Relaxed structures from a DFT study of H at the coincidence interface of Cu(111) with N-terminated WC-type TaN(0001)

They can include metastable forms and reference structures, such as a clean host or a free molecule. Learned potentials proposed many of the starting structures, and made any amorphous part.

A periodic cell (Cu83HN36Ta27), relaxed in r2SCAN with the first 30 atoms held:
147
Lattice="7.5849 4.3791 0 -7.5849 4.3791 0 0 0 23.9352" pbc="T T T"
Ta 0.839 1.458 19.832
Ta -1.682 2.921 19.832
Ta 3.375 2.921 19.832
Ta -4.218 4.385 19.832
Ta 0.839 4.386 19.832
Ta 5.896 4.386 19.832
Ta -1.69 5.837 19.832
Ta 3.367 5.837 19.832
Ta 0.846 7.3 19.832
N -3.373 2.922 20.979
N 1.684 2.921 20.979
N -0.844 7.301 20.979
N -0.844 1.462 21.097
N -5.901 4.381 21.088
N -0.844 4.381 21.088
N 4.212 4.381 21.088
N -3.372 5.841 21.097
N 1.684 5.841 21.097
Cu 0.449 0.778 22.65
Cu -0.899 2.923 22.65
Cu 4.158 2.923 22.65
Cu -4.611 5.063 22.65
Cu 0.446 5.063 22.65
Cu 5.502 5.063 22.65
Cu -2.079 5.157 22.65
Cu 2.977 5.157 22.65
Cu 1.63 7.302 22.65
Cu -3.373 2.922 22.855
Cu 1.684 2.921 22.855
Cu -0.844 7.301 22.855
Cu -2.104 2.177 0.843
Cu 0.396 2.204 0.842
Cu 2.952 2.177 0.844
Cu -5.903 4.387 0.778
Cu -3.36 4.404 0.839
Cu -0.847 4.387 0.777
Cu 1.697 4.403 0.842
Cu 4.21 4.387 0.777
Cu 6.754 4.403 0.843
Cu -2.131 6.584 0.844
Cu 0.424 6.556 0.842
Cu 2.924 6.582 0.844
Cu -0.848 1.476 2.91
Cu 1.676 1.469 2.888
Cu -4.642 3.67 2.889
Cu -2.107 3.666 2.886
Cu 0.414 3.67 2.889
Cu 2.952 3.667 2.889
Cu 5.47 3.671 2.891
Cu -0.85 5.849 2.888
Cu 4.206 5.848 2.889
Cu -3.377 5.855 2.908
Cu 1.68 5.855 2.913
Cu 0.424 8.044 2.89
Cu 0.416 0.752 4.962
Cu -3.374 2.94 4.959
Cu -0.849 2.946 4.956
Cu 1.683 2.943 4.959
Cu 4.211 2.943 4.959
Cu -4.642 5.134 4.955
Cu -2.111 5.133 4.956
Cu 0.416 5.133 4.962
Cu 2.945 5.132 4.961
Cu 5.476 5.134 4.963
Cu -0.845 7.322 4.959
Cu 1.684 7.323 4.963
Cu -2.104 2.219 7.04
Cu 0.406 2.22 7.017
Cu 2.952 2.221 7.027
Cu -5.902 4.411 7.012
Cu -3.378 4.416 7.013
Cu -0.85 4.412 7.014
Cu 1.679 4.419 7.033
Cu 4.211 4.408 7.008
Cu 6.736 4.412 7.037
Cu -2.109 6.594 7.027
Cu 0.428 6.601 7.032
Cu 2.947 6.592 7.036
Cu 1.682 1.495 9.054
Cu -4.677 3.687 9.074
Cu -2.096 3.702 9.076
Cu 0.397 3.683 9.08
Cu 2.95 3.7 9.082
Cu 5.454 3.671 9.087
Cu 4.23 5.839 9.08
Cu -3.388 5.91 9.127
Cu -0.821 5.862 9.076
Cu 0.432 8.093 9.091
Cu -0.838 1.491 9.156
Cu 1.69 5.887 9.159
H -3.42 4.471 10.128
Cu 1.683 2.943 10.99
Cu -3.403 2.952 11.003
Cu -0.845 7.318 11
Cu 0.528 0.791 11.211
Cu -0.888 2.932 11.214
Cu 4.13 2.914 11.23
Cu 0.432 5.098 11.207
Cu 5.519 5.086 11.207
Cu -2.15 5.195 11.237
Cu 2.972 5.188 11.204
Cu 1.651 7.366 11.232
N -0.848 1.463 12.759
N -5.923 4.362 12.762
N -0.843 4.384 12.754
N 4.211 4.388 12.754
N 1.682 5.841 12.765
N -3.343 5.858 12.774
N -3.374 2.923 12.866
N 1.686 2.919 12.858
N -0.844 7.303 12.877
Ta 0.845 1.454 14.001
Ta -1.68 2.917 14.019
Ta 3.375 2.917 14.004
Ta -4.223 4.397 13.969
Ta 0.842 4.38 14.014
Ta 5.896 4.386 14.015
Ta -1.685 5.833 14.022
Ta 3.371 5.833 14.021
Ta 0.848 7.296 14.018
N -0.842 1.459 15.503
N -3.37 2.918 15.504
N 1.687 2.917 15.506
N -5.898 4.379 15.499
N -0.841 4.377 15.504
N 4.214 4.379 15.504
N -3.371 5.839 15.501
N 1.687 5.836 15.506
N -0.844 7.301 15.515
Ta 0.844 1.46 16.92
Ta -1.686 2.92 16.923
Ta 3.37 2.919 16.921
Ta -4.214 4.379 16.914
Ta 0.843 4.378 16.923
Ta 5.899 4.38 16.924
Ta -1.686 5.839 16.924
Ta 3.372 5.84 16.923
Ta 0.843 7.299 16.924
N -0.843 1.461 18.343
N -3.372 2.922 18.336
N 1.685 2.92 18.336
N -5.899 4.381 18.34
N -0.843 4.38 18.343
N 4.213 4.38 18.343
N -3.373 5.839 18.342
N 1.685 5.84 18.344
N -0.843 7.3 18.338

A slab (Cu84HN36Ta27), relaxed in r2SCAN with the first 30 atoms held:
148
Lattice="7.5849 4.3791 0 -7.5849 4.3791 0 0 0 35.15" pbc="T T F"
Ta 0.838 1.462 13.418
Ta -1.683 2.925 13.418
Ta 3.374 2.925 13.418
Ta -4.218 4.389 13.418
Ta 0.839 4.39 13.418
Ta 5.895 4.39 13.418
Ta -1.69 5.841 13.418
Ta 3.366 5.841 13.418
Ta 0.846 7.304 13.418
N -3.373 2.926 14.565
N 1.684 2.925 14.565
N -0.845 7.305 14.565
N -0.845 1.466 14.683
N -5.901 4.385 14.675
N -0.845 4.385 14.675
N 4.212 4.385 14.675
N -3.373 5.845 14.683
N 1.684 5.845 14.683
Cu 0.448 0.782 16.236
Cu -0.899 2.927 16.236
Cu 4.157 2.927 16.236
Cu -4.612 5.067 16.236
Cu 0.445 5.067 16.236
Cu 5.502 5.067 16.236
Cu -2.08 5.161 16.236
Cu 2.977 5.161 16.236
Cu 1.629 7.306 16.236
Cu -3.373 2.926 16.441
Cu 1.684 2.925 16.441
Cu -0.845 7.305 16.441
H -5.901 4.386 5.386
N -5.902 4.386 6.401
N -0.817 1.435 6.491
N -3.415 2.935 6.491
N 1.697 2.886 6.491
N -0.845 4.385 6.515
N 4.211 4.386 6.49
N -3.415 5.836 6.491
N 1.696 5.886 6.49
N -0.816 7.336 6.491
Ta -1.691 2.92 7.536
Ta 3.378 2.942 7.542
Ta 0.848 4.385 7.536
Ta 5.879 4.386 7.542
Ta 3.378 5.83 7.542
Ta -1.691 5.852 7.535
Ta 0.823 1.496 7.571
Ta -4.181 4.386 7.57
Ta 0.823 7.275 7.57
N -5.901 4.386 9.037
N -0.847 1.477 9.106
N -3.362 2.929 9.106
N 1.675 2.933 9.106
N -0.845 4.385 9.121
N 4.212 4.385 9.114
N -3.362 5.842 9.106
N 1.675 5.837 9.106
N -0.847 7.294 9.107
Ta 0.841 1.466 10.505
Ta -1.687 2.927 10.512
Ta 3.368 2.924 10.51
Ta -4.216 4.385 10.505
Ta 0.839 4.385 10.512
Ta 5.899 4.385 10.51
Ta -1.686 5.844 10.512
Ta 3.368 5.847 10.51
Ta 0.841 7.305 10.505
N -0.843 1.465 11.931
N -3.375 2.927 11.925
N 1.683 2.924 11.925
N -5.901 4.385 11.927
N -0.845 4.386 11.932
N 4.212 4.385 11.929
N -3.375 5.844 11.931
N 1.683 5.847 11.931
N -0.843 7.306 11.925
Cu -5.902 4.384 18.298
Cu -0.846 4.384 18.298
Cu 4.211 4.384 18.298
Cu -2.104 2.174 18.366
Cu 0.398 2.199 18.366
Cu 2.953 2.174 18.366
Cu -3.359 4.4 18.366
Cu 1.698 4.4 18.365
Cu 6.754 4.4 18.366
Cu -2.131 6.578 18.365
Cu 0.425 6.553 18.366
Cu 2.926 6.578 18.365
Cu -0.847 1.464 20.435
Cu 1.679 1.456 20.412
Cu -4.643 3.659 20.412
Cu -2.103 3.655 20.412
Cu 0.414 3.659 20.412
Cu 2.953 3.655 20.412
Cu 5.47 3.659 20.412
Cu -3.375 5.844 20.436
Cu -0.849 5.836 20.412
Cu 1.682 5.844 20.435
Cu 4.207 5.835 20.412
Cu 0.425 8.034 20.412
Cu 0.42 0.734 22.487
Cu -3.373 2.924 22.474
Cu -0.845 2.926 22.487
Cu 1.683 2.924 22.474
Cu 4.212 2.926 22.487
Cu -4.639 5.113 22.487
Cu -2.108 5.113 22.487
Cu 0.417 5.113 22.487
Cu 2.948 5.113 22.487
Cu 5.474 5.113 22.487
Cu -0.845 7.303 22.474
Cu 1.683 7.305 22.487
Cu -2.11 2.194 24.549
Cu 0.42 2.195 24.549
Cu 2.947 2.194 24.549
Cu -3.373 4.382 24.549
Cu 1.683 4.382 24.549
Cu 6.74 4.382 24.549
Cu -2.108 6.574 24.549
Cu 0.418 6.573 24.549
Cu 2.948 6.574 24.549
Cu -5.902 4.383 24.551
Cu -0.845 4.383 24.551
Cu 4.211 4.383 24.551
Cu -0.843 1.465 26.608
Cu 1.685 1.465 26.61
Cu -4.635 3.655 26.61
Cu -2.107 3.655 26.61
Cu 0.421 3.655 26.61
Cu 2.949 3.654 26.61
Cu 5.478 3.655 26.61
Cu -3.371 5.844 26.609
Cu -0.843 5.844 26.61
Cu 1.685 5.844 26.608
Cu 4.213 5.844 26.61
Cu 0.421 8.034 26.61
Cu 0.42 0.734 28.651
Cu -3.372 2.924 28.651
Cu -0.844 2.924 28.651
Cu 1.684 2.924 28.651
Cu 4.212 2.924 28.651
Cu -4.637 5.113 28.651
Cu -2.108 5.114 28.651
Cu 0.42 5.114 28.651
Cu 2.948 5.114 28.651
Cu 5.476 5.113 28.651
Cu -0.844 7.303 28.651
Cu 1.684 7.303 28.651

A slab (Cu84HN36Ta27), relaxed in r2SCAN with the first 30 atoms held:
148
Lattice="7.5849 4.3791 0 -7.5849 4.3791 0 0 0 35.15" pbc="T T F"
Ta 0.838 1.462 13.418
Ta -1.683 2.925 13.418
Ta 3.374 2.925 13.418
Ta -4.218 4.389 13.418
Ta 0.839 4.39 13.418
Ta 5.895 4.39 13.418
Ta -1.69 5.841 13.418
Ta 3.366 5.841 13.418
Ta 0.846 7.304 13.418
N -3.373 2.926 14.565
N 1.684 2.925 14.565
N -0.845 7.305 14.565
N -0.845 1.466 14.683
N -5.901 4.385 14.675
N -0.845 4.385 14.675
N 4.212 4.385 14.675
N -3.373 5.845 14.683
N 1.684 5.845 14.683
Cu 0.448 0.782 16.236
Cu -0.899 2.927 16.236
Cu 4.157 2.927 16.236
Cu -4.612 5.067 16.236
Cu 0.445 5.067 16.236
Cu 5.502 5.067 16.236
Cu -2.08 5.161 16.236
Cu 2.977 5.161 16.236
Cu 1.629 7.306 16.236
Cu -3.373 2.926 16.441
Cu 1.684 2.925 16.441
Cu -0.845 7.305 16.441
N -0.844 1.464 6.495
N -3.372 2.924 6.495
N 1.685 2.924 6.495
N -5.9 4.383 6.495
N -0.844 4.383 6.495
N 4.213 4.383 6.495
N -3.372 5.843 6.495
N 1.685 5.843 6.495
N -0.844 7.303 6.495
Ta 0.84 1.467 7.538
Ta -1.688 2.926 7.538
Ta 3.368 2.926 7.539
Ta -4.216 4.386 7.538
Ta 0.84 4.386 7.538
Ta 5.897 4.386 7.538
Ta -1.688 5.846 7.538
Ta 3.368 5.846 7.538
Ta 0.84 7.306 7.538
N -0.845 1.466 9.103
N -3.373 2.926 9.103
N 1.683 2.926 9.104
N -5.902 4.386 9.103
N -0.845 4.386 9.103
N 4.211 4.386 9.103
N -3.373 5.845 9.103
N 1.683 5.845 9.103
N -0.845 7.305 9.103
Ta 0.841 1.466 10.509
Ta -1.688 2.925 10.509
Ta 3.369 2.925 10.509
Ta -4.216 4.385 10.509
Ta 0.841 4.385 10.509
Ta 5.897 4.385 10.509
Ta -1.687 5.845 10.509
Ta 3.369 5.845 10.509
Ta 0.84 7.305 10.509
N -0.845 1.466 11.931
N -3.373 2.926 11.925
N 1.684 2.925 11.925
N -5.901 4.385 11.931
N -0.845 4.385 11.931
N 4.212 4.385 11.93
N -3.373 5.845 11.931
N 1.683 5.845 11.931
N -0.844 7.305 11.925
Cu -5.902 4.384 18.3
Cu -0.846 4.384 18.296
Cu 4.211 4.384 18.295
Cu -2.104 2.175 18.366
Cu 0.397 2.199 18.365
Cu 2.955 2.174 18.365
Cu -3.359 4.402 18.365
Cu 1.698 4.4 18.366
Cu 6.754 4.402 18.365
Cu -2.13 6.579 18.367
Cu 0.425 6.553 18.365
Cu 2.925 6.578 18.365
Cu -0.848 1.467 20.436
Cu 1.679 1.459 20.411
Cu -4.641 3.659 20.41
Cu -2.103 3.657 20.41
Cu 0.413 3.659 20.41
Cu 2.954 3.655 20.409
Cu 5.47 3.662 20.409
Cu -3.373 5.846 20.436
Cu -0.848 5.836 20.409
Cu 1.682 5.843 20.436
Cu 4.206 5.836 20.41
Cu 0.424 8.035 20.41
Cu 0.42 0.736 22.482
Cu -3.371 2.925 22.474
Cu -0.848 2.93 22.487
Cu 1.684 2.929 22.474
Cu 4.214 2.929 22.486
Cu -4.639 5.115 22.482
Cu -2.106 5.116 22.486
Cu 0.417 5.112 22.487
Cu 2.948 5.112 22.487
Cu 5.471 5.116 22.486
Cu -0.847 7.304 22.473
Cu 1.684 7.307 22.481
Cu 0.417 2.198 24.541
Cu 2.948 2.198 24.541
Cu -5.902 4.386 24.543
Cu -3.372 4.386 24.542
Cu 6.737 4.387 24.541
Cu 0.418 6.574 24.541
Cu 2.946 6.575 24.54
Cu -2.107 2.194 24.558
Cu -0.846 4.386 24.553
Cu 1.682 4.39 24.558
Cu 4.21 4.386 24.553
Cu -2.113 6.574 24.559
Cu -0.826 1.46 26.627
Cu 1.685 1.47 26.595
Cu -4.635 3.658 26.595
Cu -2.109 3.66 26.604
Cu 0.42 3.658 26.604
Cu 2.949 3.657 26.604
Cu 5.478 3.66 26.604
Cu -3.389 5.838 26.627
Cu -0.842 5.848 26.604
Cu 4.212 5.848 26.604
Cu 1.685 5.868 26.627
Cu 0.419 8.037 26.593
Cu -3.354 2.918 28.634
Cu -0.839 2.929 28.644
Cu 1.684 2.95 28.634
Cu 4.206 2.929 28.644
Cu -2.111 5.113 28.645
Cu 0.416 5.122 28.645
Cu 2.951 5.123 28.644
Cu 5.479 5.113 28.645
Cu -0.863 7.297 28.635
Cu 0.423 0.737 28.693
Cu -4.64 5.116 28.694
Cu 1.684 7.311 28.693
H -5.903 4.387 29.627

A slab (Cu84HN36Ta27), relaxed in r2SCAN with the first 30 atoms held:
148
Lattice="7.5849 4.3791 0 -7.5849 4.3791 0 0 0 35.15" pbc="T T F"
Ta 0.838 1.462 13.418
Ta -1.683 2.925 13.418
Ta 3.374 2.925 13.418
Ta -4.218 4.389 13.418
Ta 0.839 4.39 13.418
Ta 5.895 4.39 13.418
Ta -1.69 5.841 13.418
Ta 3.366 5.841 13.418
Ta 0.846 7.304 13.418
N -3.373 2.926 14.565
N 1.684 2.925 14.565
N -0.845 7.305 14.565
N -0.845 1.466 14.683
N -5.901 4.385 14.675
N -0.845 4.385 14.675
N 4.212 4.385 14.675
N -3.373 5.845 14.683
N 1.684 5.845 14.683
Cu 0.448 0.782 16.236
Cu -0.899 2.927 16.236
Cu 4.157 2.927 16.236
Cu -4.612 5.067 16.236
Cu 0.445 5.067 16.236
Cu 5.502 5.067 16.236
Cu -2.08 5.161 16.236
Cu 2.977 5.161 16.236
Cu 1.629 7.306 16.236
Cu -3.373 2.926 16.441
Cu 1.684 2.925 16.441
Cu -0.845 7.305 16.441
N -0.844 1.464 6.495
N -3.372 2.924 6.496
N 1.685 2.924 6.496
N -5.9 4.383 6.495
N -0.844 4.383 6.495
N 4.213 4.383 6.495
N -3.372 5.843 6.495
N 1.685 5.843 6.495
N -0.844 7.303 6.496
Ta 0.84 1.467 7.539
Ta -1.688 2.926 7.539
Ta 3.369 2.926 7.539
Ta -4.216 4.386 7.539
Ta 0.84 4.386 7.539
Ta 5.897 4.386 7.539
Ta -1.688 5.846 7.539
Ta 3.369 5.846 7.539
Ta 0.84 7.306 7.539
N -0.845 1.466 9.103
N -3.373 2.926 9.104
N 1.683 2.926 9.104
N -5.902 4.386 9.103
N -0.845 4.386 9.103
N 4.212 4.386 9.103
N -3.373 5.845 9.103
N 1.683 5.845 9.103
N -0.845 7.305 9.104
Ta 0.841 1.466 10.509
Ta -1.688 2.926 10.509
Ta 3.369 2.925 10.509
Ta -4.216 4.385 10.509
Ta 0.841 4.385 10.509
Ta 5.897 4.385 10.509
Ta -1.687 5.845 10.509
Ta 3.369 5.845 10.509
Ta 0.841 7.305 10.509
N -0.845 1.466 11.931
N -3.373 2.926 11.925
N 1.684 2.925 11.925
N -5.901 4.385 11.93
N -0.845 4.385 11.93
N 4.212 4.385 11.93
N -3.373 5.845 11.931
N 1.684 5.845 11.931
N -0.845 7.305 11.925
Cu -5.899 4.384 18.298
Cu -0.843 4.384 18.298
Cu 4.214 4.384 18.298
Cu -2.101 2.175 18.366
Cu 0.401 2.2 18.366
Cu 2.957 2.174 18.366
Cu -3.356 4.401 18.366
Cu 1.701 4.401 18.365
Cu 6.757 4.4 18.366
Cu -2.128 6.579 18.367
Cu 0.428 6.553 18.366
Cu 2.929 6.579 18.367
Cu -0.84 1.466 20.433
Cu 1.686 1.457 20.409
Cu -4.637 3.66 20.413
Cu -2.098 3.656 20.411
Cu 0.42 3.66 20.409
Cu 2.961 3.657 20.411
Cu 5.477 3.66 20.413
Cu -3.369 5.845 20.436
Cu -0.843 5.837 20.413
Cu 1.688 5.844 20.436
Cu 4.214 5.837 20.413
Cu 0.431 8.033 20.411
Cu 0.43 0.735 22.482
Cu -3.364 2.927 22.477
Cu -0.836 2.929 22.482
Cu 1.694 2.926 22.469
Cu 4.222 2.929 22.489
Cu -4.631 5.115 22.487
Cu -2.1 5.115 22.489
Cu 0.427 5.113 22.487
Cu 2.959 5.115 22.489
Cu 5.485 5.115 22.487
Cu -0.835 7.304 22.477
Cu 1.693 7.306 22.489
Cu -2.101 2.199 24.548
Cu 0.429 2.195 24.54
Cu 2.956 2.198 24.548
Cu 1.695 4.382 24.548
Cu 6.752 4.381 24.548
Cu -5.896 4.382 24.551
Cu -3.37 4.386 24.552
Cu -0.84 4.382 24.551
Cu 4.226 4.387 24.553
Cu -2.099 6.574 24.554
Cu 0.427 6.567 24.551
Cu 2.958 6.575 24.554
Cu -0.851 1.456 26.597
Cu 1.714 1.456 26.599
Cu -4.631 3.654 26.619
Cu -2.112 3.664 26.605
Cu 0.432 3.677 26.599
Cu 2.975 3.664 26.605
Cu 5.495 3.654 26.619
Cu -0.837 5.84 26.619
Cu 1.7 5.84 26.617
Cu -3.363 5.851 26.617
Cu 4.226 5.851 26.619
Cu 0.431 8.018 26.605
H 0.432 2.196 27.877
Cu 0.432 0.671 28.691
Cu -3.365 2.923 28.664
Cu 4.229 2.923 28.664
Cu -0.888 2.959 28.691
Cu 1.753 2.958 28.691
Cu -4.61 5.106 28.669
Cu -2.097 5.119 28.664
Cu 0.432 5.132 28.669
Cu 2.961 5.12 28.663
Cu 5.473 5.106 28.668
Cu -0.836 7.302 28.664
Cu 1.7 7.302 28.664

A slab (Cu84HN36Ta27), relaxed in r2SCAN with the first 30 atoms held:
148
Lattice="7.5849 4.3791 0 -7.5849 4.3791 0 0 0 35.15" pbc="T T F"
Ta 0.838 1.462 13.418
Ta -1.683 2.925 13.418
Ta 3.374 2.925 13.418
Ta -4.218 4.389 13.418
Ta 0.839 4.39 13.418
Ta 5.895 4.39 13.418
Ta -1.69 5.841 13.418
Ta 3.366 5.841 13.418
Ta 0.846 7.304 13.418
N -3.373 2.926 14.565
N 1.684 2.925 14.565
N -0.845 7.305 14.565
N -0.845 1.466 14.683
N -5.901 4.385 14.675
N -0.845 4.385 14.675
N 4.212 4.385 14.675
N -3.373 5.845 14.683
N 1.684 5.845 14.683
Cu 0.448 0.782 16.236
Cu -0.899 2.927 16.236
Cu 4.157 2.927 16.236
Cu -4.612 5.067 16.236
Cu 0.445 5.067 16.236
Cu 5.502 5.067 16.236
Cu -2.08 5.161 16.236
Cu 2.977 5.161 16.236
Cu 1.629 7.306 16.236
Cu -3.373 2.926 16.441
Cu 1.684 2.925 16.441
Cu -0.845 7.305 16.441
N -0.844 1.464 6.496
N -3.372 2.924 6.496
N 1.685 2.924 6.496
N -5.9 4.383 6.496
N -0.844 4.383 6.496
N 4.213 4.383 6.496
N -3.372 5.843 6.496
N 1.685 5.843 6.496
N -0.844 7.303 6.496
Ta 0.84 1.467 7.539
Ta -1.688 2.926 7.539
Ta 3.369 2.926 7.539
Ta -4.216 4.386 7.539
Ta 0.84 4.386 7.539
Ta 5.897 4.386 7.539
Ta -1.688 5.846 7.539
Ta 3.369 5.846 7.539
Ta 0.84 7.306 7.539
N -0.845 1.466 9.104
N -3.373 2.926 9.104
N 1.683 2.926 9.104
N -5.902 4.386 9.104
N -0.845 4.386 9.104
N 4.212 4.386 9.104
N -3.373 5.845 9.104
N 1.683 5.845 9.104
N -0.845 7.305 9.104
Ta 0.841 1.466 10.51
Ta -1.688 2.926 10.51
Ta 3.369 2.925 10.51
Ta -4.216 4.385 10.51
Ta 0.841 4.385 10.509
Ta 5.897 4.385 10.51
Ta -1.687 5.845 10.51
Ta 3.369 5.845 10.51
Ta 0.84 7.305 10.51
N -0.845 1.466 11.932
N -3.373 2.925 11.925
N 1.684 2.926 11.925
N -5.901 4.385 11.931
N -0.845 4.385 11.931
N 4.212 4.385 11.931
N -3.373 5.845 11.932
N 1.684 5.845 11.931
N -0.845 7.305 11.925
Cu -5.905 4.384 18.297
Cu -0.848 4.384 18.299
Cu 4.209 4.383 18.297
Cu -2.106 2.173 18.367
Cu 0.395 2.199 18.364
Cu 2.949 2.173 18.366
Cu -3.362 4.4 18.366
Cu 1.695 4.401 18.365
Cu 6.751 4.399 18.365
Cu -2.133 6.578 18.364
Cu 0.423 6.552 18.365
Cu 2.923 6.578 18.365
Cu -0.851 1.463 20.435
Cu 1.673 1.457 20.412
Cu -4.65 3.659 20.411
Cu -2.108 3.655 20.409
Cu 0.411 3.658 20.411
Cu 2.949 3.654 20.41
Cu 5.465 3.657 20.412
Cu -3.38 5.845 20.435
Cu -0.853 5.837 20.411
Cu 1.678 5.844 20.435
Cu 4.202 5.833 20.411
Cu 0.42 8.034 20.41
Cu 0.414 0.732 22.489
Cu -3.381 2.923 22.468
Cu -0.851 2.925 22.482
Cu 1.678 2.924 22.476
Cu 4.203 2.927 22.489
Cu -4.649 5.114 22.483
Cu -2.116 5.113 22.483
Cu 0.413 5.114 22.483
Cu 2.94 5.111 22.489
Cu 5.466 5.11 22.483
Cu -0.851 7.304 22.476
Cu 1.675 7.305 22.488
Cu -2.12 2.189 24.537
Cu 0.41 2.194 24.548
Cu -3.388 4.384 24.537
Cu -0.852 4.385 24.54
Cu -2.118 6.573 24.548
Cu 2.938 6.573 24.549
Cu 2.938 2.191 24.552
Cu -5.91 4.382 24.555
Cu 1.671 4.381 24.553
Cu 4.202 4.385 24.555
Cu 6.729 4.384 24.552
Cu 0.406 6.571 24.553
Cu -0.859 1.476 26.618
Cu 1.672 1.465 26.605
Cu -4.636 3.652 26.619
Cu -2.12 3.653 26.568
Cu 0.397 3.652 26.619
Cu 2.937 3.654 26.602
Cu 5.466 3.653 26.605
Cu -3.375 5.835 26.618
Cu -0.862 5.834 26.619
Cu 1.674 5.844 26.605
Cu 4.206 5.854 26.619
Cu 0.409 8.033 26.602
Cu 0.401 0.735 28.643
Cu 1.668 2.928 28.643
Cu 4.198 2.917 28.643
Cu -4.672 5.126 28.644
Cu 0.429 5.126 28.646
Cu 2.942 5.114 28.643
Cu 5.464 5.087 28.644
Cu -0.855 7.297 28.643
Cu 1.676 7.308 28.643
Cu -3.376 2.929 28.692
Cu -0.865 2.928 28.693
Cu -2.121 5.103 28.693
H -2.118 3.655 29.639
